Relaxed surfaces of Ca2Mg2As2O (C2/m)

Miller indices refer to the conventional cell with roughly a = 12.5 Å, b = 4.1 Å, c = 6.7 Å, beta = 122.5°. A slab's termination, or an adsorbate's site, needn't be the most stable one. Unless it was free, the lattice is the bulk crystal's, which may come from another functional.

A (10-1) slab (8 As, 8 Ca, 8 Mg and 4 O atoms), relaxed in r2SCAN with the first 12 atoms held:
28
Lattice="4.03 0 0 0 10.109 0 0 0 28.8685" pbc="T T F"
Mg 2.015 3.008 11.981
As 0 1.557 12.638
O 2.015 4.811 12.708
As 0 8.065 12.779
Mg 2.015 6.614 13.436
Ca 0 4.107 14.413
Ca 2.015 0.217 14.455
Mg 0 7.819 15.432
As 2.015 6.368 16.09
As 2.015 2.767 16.23
O 0 9.622 16.16
Mg 0 1.316 16.888
Ca 0 4.789 7.968
Mg 0 8.317 8.639
As 2.015 6.792 8.784
As 2.015 3.209 9.294
O 0 9.869 9.694
Mg 0 1.67 9.861
Ca 2.015 9.468 10.91
Ca 0 5.519 11.147
Ca 2.015 8.914 17.722
Ca 0 4.965 17.958
Mg 2.015 2.653 19.008
O 2.015 4.564 19.175
As 0 1.115 19.575
As 0 7.641 20.084
Mg 2.015 6.116 20.23
Ca 2.015 9.644 20.9
